Relaxed crystal structures

Fe3Al2Si3 (P-1), relaxed in PBEsol:
{"group": "P-1", "cell": {"a": 4.56, "b": 6.266, "c": 7.386, "alpha": 101.86, "beta": 106.78, "gamma": 100.58}, "sites": [["Fe", "2i", 0.0396, 0.2927, 0.4147], ["Fe", "2i", 0.1348, 0.3175, 0.0566], ["Fe", "2i", 0.3639, 0.0281, 0.2325], ["Al", "2i", 0.0532, 0.6458, 0.2733], ["Al", "2i", 0.4131, 0.6747, 0.0511], ["Si", "2i", 0.1795, 0.9762, 0.8861], ["Si", "2i", 0.2772, 0.045, 0.5343], ["Si", "2i", 0.4567, 0.5877, 0.6525]]}
